Relaxed structures from a DFT study of interstitial H in a stack of amorphous HfO2 between TiN(001) electrodes with 5.2 more O per nm²

They can include metastable forms and reference structures, such as a clean host or a free molecule. Learned potentials proposed many of the starting structures, and made any amorphous part.

A periodic cell (HHf53N65O118Ti65), relaxed in r2SCAN:
302
Lattice="10.79 0 0 0 10.79 0 0.7237 -0.3621 28.615" pbc="T T T"
Ti 10.075 3.134 0.049
Ti 3.453 3.946 -0.003
N 2.089 10.216 0.027
Ti 4.328 10.674 0.028
N 3.881 1.915 0.131
N 9.668 5.214 0.092
N 2.991 6.074 0.113
N 7.196 6.884 0.126
Ti 2.484 8.161 0.065
N 8.846 9.375 0.119
N 6.334 0.262 0.204
N 10.457 1.096 0.234
N 7.978 2.729 0.229
N 1.348 3.547 0.204
N 5.533 4.406 0.181
N 0.506 7.714 0.168
N 4.749 8.577 0.167
Ti 6.378 0.28 2.235
N 8.41 0.661 2.224
Ti 10.444 1.041 2.247
N 1.768 1.491 2.192
Ti 3.891 1.916 2.23
N 5.928 2.322 2.217
Ti 7.964 2.726 2.239
N 10.065 3.154 2.214
N 3.438 3.986 2.178
Ti 5.525 4.382 2.229
N 7.593 4.815 2.2
N 0.936 5.644 2.198
Ti 3.004 6.06 2.225
N 5.1 6.484 2.188
Ti 7.202 6.892 2.235
N 9.239 7.306 2.195
Ti 0.476 7.75 2.221
N 2.59 8.151 2.167
Ti 4.707 8.568 2.207
N 6.772 8.973 2.19
Ti 8.855 9.388 2.221
N 0.098 9.801 2.248
Ti 2.117 10.222 2.211
N 4.254 10.63 2.175
Ti 1.367 3.549 2.261
Ti 9.653 5.247 2.255
Ti 1.771 1.491 4.327
N 3.847 1.911 4.338
Ti 10.062 3.147 4.349
Ti 3.437 3.979 4.311
N 5.507 4.395 4.332
Ti 7.584 4.811 4.345
N 9.656 5.235 4.335
Ti 0.935 5.648 4.329
N 3.015 6.06 4.316
Ti 5.092 6.481 4.338
N 7.17 6.896 4.316
N 0.522 7.728 4.337
Ti 2.607 8.15 4.317
N 4.676 8.56 4.319
Ti 6.745 8.979 4.334
N 8.823 9.39 4.343
N 2.182 10.218 4.321
Ti 4.256 10.632 4.298
N 6.336 0.253 4.356
Ti 8.409 0.667 4.374
N 10.481 1.081 4.358
Ti 5.926 2.315 4.362
N 7.991 2.737 4.353
N 1.357 3.571 4.351
Ti 9.241 7.318 4.365
Ti 10.892 9.813 4.386
Ti 1.379 3.562 6.433
Ti 5.501 4.355 6.428
Ti 9.668 5.227 6.435
Ti 2.996 6.032 6.409
N 5.091 6.473 6.443
Ti 7.178 6.91 6.408
Ti 0.525 7.744 6.448
Ti 4.677 8.595 6.417
Ti 2.213 10.248 6.444
N 4.261 10.632 6.449
Ti 6.313 0.253 6.48
N 8.404 0.669 6.512
Ti 10.489 1.092 6.458
N 1.772 1.506 6.495
Ti 3.845 1.903 6.467
N 5.916 2.312 6.502
Ti 7.985 2.712 6.46
N 10.073 3.159 6.512
N 3.433 3.977 6.471
N 7.582 4.814 6.476
N 0.938 5.649 6.477
N 9.242 7.326 6.498
N 2.602 8.145 6.469
N 6.737 8.977 6.49
Ti 8.79 9.418 6.459
N 10.902 9.812 6.512
N 10.516 1.11 8.54
N 3.825 1.916 8.508
N 7.973 2.741 8.51
N 5.537 4.364 8.516
N 9.635 5.246 8.496
N 3.002 6.027 8.455
Ti 5.108 6.442 8.521
N 7.172 6.901 8.454
N 0.541 7.763 8.542
N 4.65 8.553 8.527
N 2.211 10.233 8.505
N 6.322 0.243 8.585
N 1.368 3.576 8.562
Ti 9.195 7.367 8.632
Ti 2.643 8.139 8.613
N 8.791 9.399 8.571
Ti 10.06 3.148 8.716
Ti 7.612 4.835 8.651
Ti 0.955 5.628 8.701
Ti 10.938 9.848 8.67
Ti 1.767 1.533 8.82
Ti 5.927 2.307 8.797
Ti 6.671 8.936 8.813
Ti 8.412 0.666 8.866
Ti 3.421 3.988 8.856
Ti 4.233 -0.105 9.003
O 5.099 6.172 10.363
O 7.628 4.954 10.543
O 0.665 5.793 10.486
O 2.641 7.954 10.502
O 0.292 9.796 10.546
O 8.643 0.891 10.605
O 5.676 2.414 10.601
O 9.815 3.36 10.583
O 3.692 3.866 10.648
O 9.346 7.377 10.571
O 6.443 8.589 10.615
O 4.167 0.19 10.714
O 1.886 1.484 10.714
Hf 5.791 4.401 11.327
Hf 0.647 7.837 11.314
Hf 9.601 5.342 11.489
Hf 4.323 7.536 11.609
Hf 3.778 2.002 11.876
Hf 7.967 8.512 11.98
Hf 1.068 0.178 12.091
Hf 8.966 2.243 12.064
O 7.244 3.133 12.483
O 7.449 10.364 12.611
O 10.9 6.463 12.72
O 9.816 8.828 12.711
O 1.625 9.095 12.657
O 5.404 6.008 12.765
O 8.325 6.452 12.816
O 2.945 6.766 12.87
O 10.626 1.451 12.989
O 2.377 3.447 13.001
O 4.822 3.565 13.031
O 9.904 3.97 13
O 4.471 8.967 12.973
O 2.659 0.807 13.145
O 5.087 1.079 13.605
H 7.891 0.527 13.668
O 6.909 8.177 13.692
Hf 3.405 5.091 13.885
Hf 5.981 9.99 13.954
Hf 0.707 3.293 14.11
Hf 9.765 7.39 14.149
Hf 2.785 8.586 14.291
O 7.835 1.267 14.376
Hf 6.321 2.741 14.352
Hf 6.62 6.26 14.443
O 7.388 4.435 14.733
O 1.615 4.948 14.954
O 0.812 7.782 14.972
Hf 3.35 0.934 15.18
O 1.851 10.133 15.243
O 4.897 5.232 15.26
O 4.327 9.799 15.274
O 1.728 2.113 15.53
O 3.206 7.034 15.546
O 9.247 8.848 15.495
O 8.54 6.434 15.559
O 4.786 2.401 15.827
O 10.173 3.316 15.784
O 10.135 0.642 15.855
O 6.828 10.013 15.905
O 6.187 7.34 16.186
Hf 10.992 9.543 16.285
O 7.388 2.662 16.419
Hf 8.705 4.492 16.38
Hf 8.243 0.72 16.513
Hf 1.383 6.458 16.548
Hf 11.181 1.984 17.118
Hf 4.57 6.392 17.103
Hf 7.902 8.193 17.051
O 3.567 0.446 17.191
O 10.496 5.49 17.175
Hf 5.105 9.826 17.29
O 0.633 8.018 17.531
Hf 5.678 2.731 17.657
O 9.008 9.887 17.727
O 0.804 0.053 17.84
O 5.792 4.741 17.839
O 4.064 8.245 17.771
O 6.461 0.769 17.895
O 2.741 5.79 17.891
O 9.381 1.677 18.114
O 8.419 4.297 18.342
O 8.203 6.673 18.293
O 6.543 8.873 18.467
O 1.739 2.222 18.61
Hf 2.653 0.415 19.032
Hf 9.971 5.876 19.101
O 4.527 2.044 19.209
O 10.692 3.933 19.45
O 4.932 6.443 19.38
O 4.568 10.246 19.432
Hf 10.098 10.483 19.411
O 6.826 2.822 19.631
Hf 6.875 5.455 19.597
Hf 8.895 2.84 19.854
O 9.68 8.39 19.859
Hf 6.296 0.658 19.97
Hf 2.922 6.099 20.019
O 0.925 6.539 20
O 1.323 9.899 19.977
O 2.947 4.099 20.14
Hf 5.249 8.349 20.224
O 8.328 0.649 20.311
O 10.6 1.503 20.475
Hf 1.283 2.954 20.623
O 8.677 5.059 20.626
O 7.141 7.282 20.569
O 3.069 8.013 20.777
O 2.675 1.333 20.854
Hf 4.465 3.026 21.005
Hf 0.782 8.317 21.08
O 6.434 9.745 21.246
O 5.671 4.637 21.321
Hf 8.485 8.476 21.587
O 10.166 9.897 21.575
O 5.537 1.43 21.733
O 8.914 2.87 21.96
O 0.592 4.304 22.04
O 2.994 5.903 22.139
O 9.868 7.136 22.112
O 5.222 7.41 22.142
Hf 9.589 0.958 22.36
O 3.889 9.987 22.415
O 3.029 2.991 22.546
Hf 9.437 4.99 22.654
Hf 2.736 0.811 22.867
O 8.144 10.306 22.947
O 0.713 1.403 22.989
O 1.407 8.357 23.021
Hf 5.827 -0.158 23.139
Hf 3.483 7.858 23.067
Hf 5.862 5.605 23.155
O 7.725 5.97 23.186
Hf 2.011 4.729 23.466
O 4.248 1.158 24.201
O 6.413 3.764 24.249
O 10.888 5.742 24.183
O 6.843 1.115 24.4
O 9.295 3.881 24.41
O 3.938 4.509 24.404
O 6.563 9.198 24.444
O 9.453 1.175 24.526
O 1.871 -0.038 24.571
O 2.412 6.607 24.613
O 4.964 6.8 24.566
O 9.654 8.836 24.601
O 4.01 9.072 24.691
O 1.219 3.352 24.846
Hf 11.222 7.717 24.765
Hf 4.869 2.829 25.113
Hf 8.298 10.169 25.118
Hf 11.405 1.457 25.218
Hf 7.924 2.621 25.242
Hf 10.495 4.614 25.95
Hf 5.577 8.271 25.948
Hf 3.668 5.78 26.071
Hf 2.948 9.929 26.113
O 1.223 8.832 26.365
O 6.236 2.522 26.568
O 10.171 6.667 26.565
O 10.246 -0.192 26.741
O 8.085 0.986 26.738
O 2.262 1.054 26.747
O 8.486 4.212 26.731
O 7.5 8.816 26.723
O 10.64 2.675 26.804
O 4.028 3.784 26.767
O 1.687 5.246 26.758
O 5.682 6.253 26.796
O 3.585 7.801 26.82
O 4.939 10.147 26.79
Ti 11.348 9.562 28.052
Ti 9.127 0.397 28.222
Ti 6.719 1.91 28.244
Ti 10 6.883 28.371
Ti 8.283 4.434 28.52
Ti 2.448 1.157 28.587
Ti 1.669 5.243 28.596
Ti 5.878 6.123 28.593
Ti 7.526 8.622 28.553

A periodic cell (HHf53N65O118Ti65), relaxed in r2SCAN:
302
Lattice="10.79 0 0 0 10.79 0 0.7237 -0.3621 28.615" pbc="T T T"
Ti 10.078 3.131 0.04
N 2.098 10.215 0.02
Ti 4.336 10.67 0.02
N 3.89 1.913 0.119
N 9.674 5.21 0.079
N 2.998 6.073 0.105
N 7.201 6.881 0.119
Ti 2.483 8.165 0.051
N 8.854 9.371 0.112
N 6.341 0.258 0.197
N 10.461 1.089 0.219
N 7.981 2.725 0.219
N 1.355 3.543 0.188
N 5.538 4.401 0.168
N 0.513 7.713 0.158
N 4.758 8.576 0.162
Ti 6.384 0.273 2.227
N 8.416 0.656 2.213
Ti 10.45 1.036 2.232
N 1.774 1.486 2.174
Ti 3.897 1.912 2.218
N 5.934 2.318 2.211
Ti 7.971 2.72 2.227
N 10.072 3.149 2.195
Ti 1.374 3.545 2.244
N 3.445 3.982 2.167
Ti 5.531 4.377 2.22
N 7.6 4.811 2.188
Ti 9.661 5.241 2.242
N 0.943 5.639 2.187
Ti 3.01 6.056 2.216
N 5.106 6.479 2.18
Ti 7.21 6.889 2.231
N 9.246 7.301 2.187
Ti 0.483 7.745 2.217
N 2.597 8.146 2.159
Ti 4.715 8.562 2.2
N 6.779 8.968 2.186
Ti 8.862 9.382 2.215
N 0.105 9.795 2.24
Ti 2.125 10.219 2.203
N 4.261 10.625 2.168
N 6.343 0.248 4.349
Ti 1.775 1.485 4.301
N 3.853 1.904 4.329
Ti 5.934 2.31 4.349
N 8.001 2.731 4.346
Ti 10.075 3.141 4.314
N 1.364 3.564 4.344
Ti 3.443 3.97 4.3
N 5.515 4.388 4.322
Ti 7.594 4.802 4.328
N 9.664 5.228 4.327
Ti 0.944 5.641 4.317
N 3.023 6.054 4.307
Ti 5.096 6.471 4.325
N 7.178 6.889 4.311
N 0.529 7.723 4.336
Ti 2.611 8.144 4.312
N 4.682 8.553 4.312
Ti 6.754 8.973 4.332
N 8.833 9.383 4.339
N 2.188 10.213 4.318
Ti 4.259 10.63 4.289
Ti 8.418 0.663 4.365
N 10.489 1.076 4.353
Ti 9.252 7.312 4.353
Ti 0.11 9.807 4.371
Ti 1.372 3.54 6.442
Ti 5.516 4.342 6.419
Ti 9.679 5.205 6.433
Ti 3.001 6.017 6.403
N 5.097 6.462 6.435
Ti 7.189 6.893 6.4
Ti 0.532 7.741 6.445
Ti 4.681 8.588 6.411
Ti 2.217 10.252 6.449
N 4.265 10.628 6.433
Ti 6.311 0.251 6.475
N 8.416 0.665 6.499
Ti 10.512 1.099 6.469
N 1.779 1.499 6.451
Ti 3.835 1.897 6.47
N 5.926 2.306 6.48
Ti 8.02 2.717 6.458
N 10.085 3.15 6.463
N 3.439 3.966 6.453
N 7.592 4.806 6.46
N 0.946 5.639 6.465
N 9.252 7.317 6.487
N 2.607 8.139 6.461
N 6.745 8.968 6.487
Ti 8.802 9.409 6.458
N 10.912 9.807 6.506
N 3.004 6.014 8.435
N 7.177 6.884 8.449
N 10.528 1.097 8.536
N 3.823 1.911 8.504
N 7.999 2.746 8.5
N 5.548 4.352 8.484
N 9.642 5.238 8.47
Ti 5.11 6.414 8.53
N 4.657 8.543 8.503
N 2.215 10.236 8.513
N 6.322 0.234 8.572
N 1.381 3.567 8.56
N 0.555 7.762 8.557
Ti 2.669 8.129 8.629
N 8.796 9.389 8.557
Ti 7.628 4.827 8.704
Ti 0.968 5.616 8.717
Ti 9.198 7.354 8.662
Ti 10.959 9.848 8.725
Ti 8.425 0.659 8.836
Ti 5.952 2.31 8.807
Ti 6.66 8.927 8.782
Ti 10.061 3.162 8.902
Ti 3.428 3.956 8.872
Ti 4.225 -0.076 9.043
Ti 1.75 1.522 8.994
O 5.029 6.104 10.337
O 0.69 5.774 10.481
O 9.328 7.361 10.543
O 2.711 7.93 10.484
O 8.602 0.864 10.557
O 5.777 2.428 10.563
O 9.934 3.436 10.601
O 3.684 3.788 10.643
O 7.63 4.926 10.565
O 6.409 8.541 10.592
O 0.303 9.808 10.558
O 4.125 0.251 10.73
O 1.796 1.506 10.775
Hf 0.702 7.824 11.242
Hf 5.769 4.379 11.36
Hf 9.624 5.278 11.605
Hf 4.432 7.55 11.639
Hf 7.957 8.491 11.927
Hf 3.572 1.997 12.032
Hf 0.728 -0.012 12.427
O 7.367 10.448 12.394
Hf 8.334 1.469 12.464
O 7.185 3.071 12.567
O 9.796 8.975 12.583
O 5.655 6.129 12.665
O 10.919 6.591 12.677
O 1.698 8.987 12.652
O 8.349 6.558 12.821
O 3.074 6.71 12.871
O 10.284 1.538 12.992
O 4.743 3.678 13.033
O 4.575 8.983 12.998
O 2.302 3.424 13.069
O 2.392 0.8 13.24
O 9.956 4.241 13.206
O 4.868 1.181 13.598
O 7.044 8.356 13.752
Hf 3.291 5.095 14.004
Hf 6.115 10.182 14.036
Hf 0.569 3.249 14.137
Hf 9.795 7.525 14.129
H 10.977 10.267 14.145
Hf 2.886 8.583 14.283
O 7.427 1.188 14.45
Hf 6.695 6.355 14.411
Hf 6.192 2.906 14.456
O 7.416 4.512 14.738
O 0.842 7.803 14.942
O 1.542 4.928 15.024
Hf 3.301 0.942 15.227
O 4.95 5.215 15.201
O 4.462 9.876 15.262
O 2.078 10.036 15.429
O 8.607 6.522 15.536
O 3.212 6.964 15.501
O 9.247 8.933 15.483
O 1.669 2.094 15.618
O 10.048 0.772 15.901
O 4.713 2.455 15.888
O 10.121 3.37 15.856
O 6.869 9.98 16.011
O 6.209 7.34 16.184
Hf 11.011 9.692 16.161
Hf 8.688 4.589 16.409
Hf 8.172 0.795 16.547
O 7.331 2.765 16.474
Hf 1.341 6.54 16.568
Hf 7.927 8.254 17.042
Hf 4.577 6.402 17.073
O 3.61 0.482 17.235
Hf 11.137 2.086 17.2
O 10.485 5.55 17.227
Hf 5.109 9.835 17.309
O 0.581 8.129 17.457
Hf 5.629 2.751 17.705
O 4.043 8.251 17.692
O 0.777 0.135 17.826
O 8.955 9.946 17.756
O 6.444 0.811 17.933
O 5.746 4.756 17.863
O 2.734 5.838 17.89
O 9.329 1.706 18.171
O 8.171 6.682 18.275
O 8.396 4.33 18.378
O 6.525 8.878 18.503
O 1.767 2.268 18.634
Hf 2.646 0.44 19.034
Hf 9.938 5.922 19.131
O 4.51 2.036 19.27
O 10.675 3.937 19.432
O 4.93 6.482 19.379
Hf 10.087 10.501 19.382
O 4.555 10.241 19.458
Hf 6.863 5.474 19.594
O 6.787 2.862 19.683
Hf 8.865 2.864 19.878
O 9.682 8.363 19.851
O 1.316 9.9 19.934
Hf 6.276 0.67 20.005
Hf 2.928 6.114 19.999
O 0.93 6.556 19.98
O 2.959 4.119 20.173
Hf 5.262 8.366 20.239
O 8.308 0.675 20.354
O 10.592 1.516 20.476
Hf 1.271 2.972 20.603
O 7.15 7.291 20.59
O 8.667 5.075 20.652
O 3.066 8.022 20.781
O 2.637 1.345 20.873
Hf 4.48 3.05 21.039
Hf 0.79 8.333 21.056
O 5.665 4.675 21.34
O 6.426 9.76 21.28
O 10.168 9.901 21.548
Hf 8.498 8.477 21.594
O 5.515 1.431 21.776
O 8.915 2.885 21.987
O 0.597 4.315 22.039
O 2.988 5.923 22.145
O 9.882 7.141 22.119
O 5.227 7.43 22.159
Hf 9.581 0.959 22.345
O 3.865 9.996 22.413
O 3.065 2.991 22.594
Hf 9.441 4.997 22.658
Hf 2.728 0.826 22.868
O 0.704 1.41 23.001
O 1.404 8.372 23.011
O 8.169 10.294 22.957
Hf 3.474 7.864 23.055
Hf 5.796 -0.176 23.163
Hf 5.878 5.633 23.161
O 7.741 5.992 23.214
Hf 2.017 4.739 23.46
O 4.23 1.132 24.244
O 6.409 3.763 24.23
O 10.898 5.744 24.187
O 6.837 1.108 24.393
O 9.297 3.89 24.417
O 3.941 4.532 24.41
O 6.583 9.188 24.448
O 9.444 1.184 24.527
O 1.856 -0.044 24.566
O 2.416 6.626 24.617
O 4.967 6.81 24.577
O 9.661 8.832 24.608
Hf 11.233 7.721 24.742
O 4.041 9.09 24.678
O 1.22 3.359 24.849
Hf 4.857 2.834 25.09
Hf 8.311 10.17 25.107
Hf 11.399 1.463 25.203
Hf 7.915 2.624 25.219
Hf 10.499 4.612 25.945
Hf 5.589 8.273 25.946
Hf 3.674 5.789 26.066
Hf 2.961 9.943 26.091
O 1.233 8.84 26.357
O 6.226 2.524 26.547
O 10.174 6.667 26.567
O 10.231 -0.197 26.733
O 8.074 0.997 26.741
O 2.264 1.054 26.74
O 8.481 4.207 26.728
O 7.513 8.813 26.725
O 10.639 2.672 26.798
O 4.029 3.784 26.759
O 1.694 5.25 26.753
O 5.69 6.253 26.795
O 3.592 7.811 26.813
O 4.952 10.151 26.787
Ti 11.351 9.559 28.029
Ti 9.127 0.395 28.214
Ti 6.728 1.906 28.21
Ti 10.007 6.879 28.363
Ti 8.287 4.431 28.511
Ti 7.537 8.614 28.545
Ti 2.453 1.151 28.576
Ti 4.186 3.578 28.594
Ti 1.679 5.24 28.585
Ti 5.882 6.119 28.587

A periodic cell (HHf53N65O118Ti65), relaxed in r2SCAN:
302
Lattice="10.79 0 0 0 10.79 0 0.7237 -0.3621 28.615" pbc="T T T"
N 2.094 10.216 0.025
Ti 4.335 10.675 0.029
N 3.888 1.915 0.127
Ti 10.08 3.134 0.053
N 9.673 5.215 0.087
N 2.997 6.076 0.108
N 7.203 6.885 0.126
Ti 2.484 8.16 0.061
N 8.852 9.375 0.119
N 6.342 0.261 0.203
N 10.463 1.094 0.229
N 7.983 2.729 0.225
N 1.356 3.547 0.197
N 5.54 4.407 0.18
N 0.513 7.714 0.168
N 4.759 8.577 0.166
Ti 6.386 0.278 2.235
N 8.418 0.66 2.222
Ti 10.451 1.041 2.243
N 1.775 1.491 2.186
Ti 3.899 1.916 2.226
N 5.935 2.322 2.214
Ti 7.973 2.725 2.235
N 10.073 3.154 2.202
N 3.446 3.986 2.174
Ti 5.534 4.382 2.227
N 7.602 4.816 2.196
Ti 9.662 5.246 2.25
N 0.944 5.644 2.195
Ti 3.012 6.06 2.222
N 5.109 6.484 2.186
Ti 7.21 6.893 2.237
N 9.247 7.307 2.197
Ti 0.484 7.749 2.222
N 2.598 8.15 2.164
Ti 4.714 8.567 2.203
N 6.78 8.972 2.196
Ti 8.864 9.388 2.22
N 0.105 9.8 2.248
Ti 2.124 10.222 2.209
N 4.261 10.63 2.172
Ti 1.375 3.549 2.254
Ti 1.776 1.494 4.322
N 3.857 1.911 4.334
Ti 10.074 3.149 4.321
N 1.366 3.571 4.347
Ti 3.447 3.978 4.305
N 5.518 4.394 4.329
Ti 7.597 4.809 4.34
N 9.666 5.234 4.336
Ti 0.944 5.645 4.326
N 3.025 6.059 4.311
Ti 5.102 6.476 4.335
N 7.18 6.894 4.318
N 0.531 7.727 4.337
Ti 2.615 8.148 4.323
N 4.686 8.559 4.31
Ti 6.756 8.976 4.347
N 8.833 9.388 4.34
N 2.191 10.219 4.316
Ti 4.263 10.635 4.292
N 6.345 0.254 4.352
Ti 8.419 0.67 4.374
N 10.489 1.083 4.355
Ti 5.936 2.317 4.359
N 8.003 2.737 4.353
Ti 9.252 7.316 4.367
Ti 10.898 9.81 4.387
Ti 1.371 3.562 6.435
Ti 5.521 4.348 6.425
Ti 9.679 5.21 6.441
Ti 3.012 6.02 6.403
N 5.104 6.467 6.441
Ti 7.195 6.895 6.41
Ti 0.533 7.735 6.448
Ti 4.688 8.595 6.409
Ti 2.223 10.254 6.435
N 4.27 10.635 6.438
Ti 6.314 0.264 6.471
N 8.415 0.672 6.509
Ti 10.499 1.112 6.458
N 1.781 1.509 6.491
Ti 3.852 1.907 6.46
N 5.931 2.315 6.498
Ti 8.017 2.728 6.463
N 10.085 3.16 6.474
N 3.445 3.974 6.464
N 7.597 4.813 6.479
N 0.949 5.647 6.476
N 9.255 7.323 6.505
N 2.612 8.144 6.457
N 6.748 8.974 6.507
Ti 8.803 9.414 6.459
N 10.913 9.813 6.51
N 3.014 6.023 8.443
N 10.527 1.108 8.534
N 3.836 1.918 8.502
N 7.996 2.754 8.516
N 5.556 4.358 8.512
N 9.648 5.249 8.5
Ti 5.12 6.419 8.522
N 7.183 6.894 8.466
N 4.665 8.556 8.502
N 2.22 10.237 8.5
N 6.323 0.241 8.58
N 1.384 3.578 8.554
Ti 9.199 7.377 8.648
N 0.563 7.762 8.576
Ti 2.683 8.147 8.556
N 8.8 9.397 8.554
Ti 10.944 9.853 8.643
Ti 7.638 4.833 8.679
Ti 0.974 5.622 8.698
Ti 6.657 8.935 8.727
Ti 8.422 0.661 8.802
Ti 1.771 1.534 8.8
Ti 5.946 2.314 8.8
Ti 10.07 3.16 8.904
Ti 3.429 3.976 8.854
Ti 4.235 -0.08 9.017
O 5.067 6.129 10.357
O 8.614 0.838 10.544
O 0.707 5.782 10.493
O 2.746 7.986 10.468
O 11.035 9.778 10.544
O 5.712 2.422 10.6
O 9.958 3.427 10.62
O 3.696 3.84 10.641
O 7.647 4.942 10.584
O 9.332 7.451 10.604
O 6.353 8.514 10.636
O 4.151 0.23 10.721
O 1.857 1.497 10.701
Hf 0.794 7.843 11.16
Hf 5.788 4.397 11.32
Hf 9.636 5.298 11.539
Hf 4.427 7.603 11.594
Hf 3.731 2.023 11.925
Hf 7.881 8.417 11.905
Hf 0.984 0.232 12.05
Hf 8.395 1.4 12.429
O 7.385 10.39 12.406
O 7.261 2.985 12.547
O 10.851 6.729 12.626
O 1.569 9.139 12.624
O 5.453 6.076 12.748
O 8.296 6.518 12.832
O 2.963 6.819 12.833
O 10.392 1.386 12.947
O 2.371 3.483 13.007
O 4.82 3.633 13.02
O 4.481 9.041 12.966
O 9.627 9.082 12.956
O 2.522 0.867 13.165
O 10.041 4.313 13.189
O 4.959 1.144 13.569
H 9.387 9.736 13.628
O 6.891 8.277 13.698
Hf 3.377 5.151 13.887
Hf 6.064 10.137 14.008
Hf 0.673 3.317 14.102
Hf 9.766 7.323 14.208
Hf 2.804 8.604 14.225
O 7.506 1.108 14.441
Hf 6.248 2.795 14.416
Hf 6.62 6.299 14.435
O 7.379 4.46 14.71
O 1.606 4.949 14.969
O 0.805 7.772 14.976
Hf 3.305 0.936 15.183
O 4.906 5.212 15.24
O 4.368 9.852 15.249
O 1.856 10.105 15.249
O 3.209 7.01 15.48
O 9.243 8.827 15.487
O 1.701 2.112 15.561
O 8.543 6.422 15.581
O 10.073 0.616 15.829
O 10.143 3.278 15.787
O 4.751 2.382 15.867
O 6.83 9.941 15.983
O 6.19 7.317 16.192
Hf 10.991 9.532 16.295
O 7.361 2.705 16.44
Hf 8.693 4.474 16.369
Hf 8.183 0.73 16.517
Hf 1.387 6.454 16.546
Hf 11.155 1.971 17.117
Hf 4.564 6.387 17.083
Hf 7.879 8.211 17.08
O 3.526 0.425 17.197
O 10.497 5.48 17.161
Hf 5.068 9.819 17.296
O 0.604 8.003 17.535
Hf 5.657 2.743 17.691
O 4.013 8.237 17.695
O 8.989 9.885 17.73
O 0.774 0.047 17.833
O 6.439 0.777 17.9
O 5.767 4.75 17.856
O 2.741 5.785 17.883
O 9.35 1.674 18.113
O 8.411 4.311 18.34
O 8.19 6.684 18.317
O 6.501 8.861 18.489
O 1.712 2.217 18.611
Hf 2.631 0.414 19.037
Hf 9.964 5.874 19.088
O 4.506 2.036 19.225
O 10.677 3.933 19.448
O 4.918 6.473 19.377
O 4.542 10.235 19.438
Hf 10.072 10.483 19.416
O 6.809 2.824 19.632
Hf 6.869 5.478 19.601
Hf 8.879 2.845 19.852
O 9.661 8.399 19.87
Hf 6.275 0.656 19.98
Hf 2.916 6.103 20.017
O 0.917 6.541 19.995
O 1.301 9.897 19.97
O 2.936 4.101 20.138
O 8.307 0.651 20.315
Hf 5.238 8.356 20.261
O 10.581 1.505 20.474
Hf 1.268 2.955 20.619
O 8.668 5.066 20.626
O 7.131 7.29 20.592
O 3.055 8.015 20.782
O 2.652 1.335 20.859
Hf 4.454 3.034 21.017
Hf 0.771 8.317 21.083
O 5.659 4.648 21.324
O 6.423 9.756 21.262
Hf 8.481 8.479 21.608
O 10.158 9.902 21.584
O 5.522 1.433 21.739
O 8.903 2.876 21.959
O 0.587 4.305 22.04
O 2.986 5.905 22.137
O 9.871 7.14 22.116
O 5.212 7.413 22.157
Hf 9.58 0.964 22.363
O 3.877 9.989 22.412
O 3.027 2.993 22.552
Hf 9.434 4.992 22.654
Hf 2.727 0.813 22.869
O 0.705 1.406 22.991
O 1.399 8.36 23.023
O 8.139 10.314 22.955
Hf 3.47 7.858 23.075
Hf 5.812 -0.155 23.156
Hf 5.862 5.606 23.164
O 7.725 5.98 23.189
Hf 2.008 4.731 23.467
O 4.238 1.157 24.207
O 10.889 5.742 24.183
O 6.414 3.771 24.25
O 6.831 1.126 24.404
O 9.296 3.884 24.409
O 3.939 4.511 24.402
O 6.565 9.2 24.447
O 9.446 1.18 24.528
O 1.865 -0.039 24.571
O 2.411 6.611 24.614
O 4.963 6.801 24.572
O 9.65 8.835 24.598
O 4.018 9.079 24.688
O 1.219 3.352 24.845
Hf 11.218 7.717 24.769
Hf 4.872 2.829 25.112
Hf 8.3 10.172 25.12
Hf 11.401 1.458 25.22
Hf 7.925 2.626 25.246
Hf 10.498 4.613 25.951
Hf 5.58 8.272 25.953
Hf 3.672 5.779 26.072
Hf 2.951 9.933 26.112
O 1.226 8.834 26.364
O 6.238 2.528 26.569
O 10.175 6.669 26.564
O 10.245 -0.192 26.737
O 8.083 0.987 26.738
O 2.266 1.055 26.744
O 8.488 4.214 26.73
O 7.505 8.815 26.723
O 10.64 2.675 26.801
O 4.032 3.784 26.764
O 1.691 5.247 26.755
O 5.687 6.254 26.796
O 3.589 7.803 26.817
O 4.944 10.147 26.789
Ti 11.351 9.564 28.05
Ti 9.13 0.398 28.221
Ti 6.724 1.91 28.242
Ti 10.005 6.882 28.371
Ti 8.29 4.435 28.52
Ti 2.454 1.157 28.584
Ti 4.183 3.583 28.611
Ti 1.677 5.241 28.594
Ti 5.886 6.123 28.593
Ti 7.534 8.621 28.55
